Relaxed crystal structures

KAlCr2O8 (P-3m1), relaxed in r2SCAN:
{"group": "P-3m1", "cell": {"a": 5.314, "c": 7.138}, "sites": [["K", "1a", 0, 0, 0], ["Al", "1b", 0, 0, 0.5], ["Cr", "2d", "1/3", "2/3", 0.2688], ["O", "2d", "1/3", "2/3", 0.0453], ["O", "6i", 0.1635, 0.8365, 0.3424]]}

KTa(AsO4)2 (P-3m1), relaxed in r2SCAN:
{"group": "P-3m1", "cell": {"a": 5.421, "c": 7.366}, "sites": [["K", "1a", 0, 0, 0], ["Ta", "1b", 0, 0, 0.5], ["As", "2d", "1/3", "2/3", 0.2492], ["O", "2d", "1/3", "2/3", 0.0292], ["O", "6i", 0.1673, 0.8327, 0.3416]]}

KTaV2O8 (P-3m1), relaxed in r2SCAN:
{"group": "P-3m1", "cell": {"a": 5.595, "c": 7.203}, "sites": [["K", "1a", 0, 0, 0], ["Ta", "1b", 0, 0, 0.5], ["V", "2d", "1/3", "2/3", 0.2588], ["O", "2d", "1/3", "2/3", 0.0356], ["O", "6i", 0.163, 0.837, 0.3372]]}

KCrMo2O8 (P-3m1), relaxed in r2SCAN:
{"group": "P-3m1", "cell": {"a": 5.644, "c": 7.028}, "sites": [["K", "1a", 0, 0, 0], ["Cr", "1b", 0, 0, 0.5], ["Mo", "2d", "1/3", "2/3", 0.2563], ["O", "2d", "1/3", "2/3", 0.0112], ["O", "6i", 0.1605, 0.8395, 0.3351]]}

KCoMo2O8 (P-3m1), relaxed in r2SCAN:
{"group": "P-3m1", "cell": {"a": 5.544, "c": 6.973}, "sites": [["K", "1a", 0, 0, 0], ["Co", "1b", 0, 0, 0.5], ["Mo", "2d", "1/3", "2/3", 0.2651], ["O", "2d", "1/3", "2/3", 0.018], ["O", "6i", 0.157, 0.843, 0.3419]]}

KCoW2O8 (P-3m1), relaxed in r2SCAN:
{"group": "P-3m1", "cell": {"a": 5.565, "c": 6.95}, "sites": [["K", "1a", 0, 0, 0], ["Co", "1b", 0, 0, 0.5], ["W", "2d", "1/3", "2/3", 0.2646], ["O", "2d", "1/3", "2/3", 0.0141], ["O", "6i", 0.1568, 0.8432, 0.3418]]}
